Relaxed surfaces of TlRh2O4 (Pmmn)

Miller indices refer to the conventional cell with roughly a = 6.2 Å, b = 12.6 Å, c = 5.3 Å. A slab's termination, or an adsorbate's site, needn't be the most stable one. Unless it was free, the lattice is the bulk crystal's, which may come from another functional.

A (010) slab with OH added as an adsorbate (HO17Rh8Tl4), relaxed in RPBE with the first 19 atoms held:
30
Lattice="5.4151 0 0 0 6.2605 0 0 0 27.7194" pbc="T T F"
Tl 3.626 4.695 6.346
O 4.506 3.136 8.282
O 1.83 4.695 8.265
O 4.506 6.254 8.282
O 1.795 1.565 8.383
Rh 2.708 0 9.28
Rh 5.408 1.565 9.304
Rh 2.708 3.13 9.28
Rh 0.007 4.695 9.256
O 3.618 4.695 10.237
O 3.595 1.565 10.262
O 0.902 3.134 10.263
O 0.902 6.257 10.263
Tl 2.082 1.565 12.61
Tl 5.138 4.695 12.61
O 3.595 1.565 14.957
O 0.902 3.134 14.957
O 3.618 4.695 14.983
O 0.902 6.257 14.957
Rh 5.406 1.565 15.936
Rh 2.708 0.001 15.95
Rh 2.711 3.129 15.954
Rh 0.003 4.696 15.976
O 4.51 0.012 16.928
O 1.791 1.564 16.869
O 4.517 3.119 16.885
O 1.817 4.695 16.852
H 1.609 1.108 19.005
Tl 4.515 0.425 19.783
O 1.449 0.735 19.897
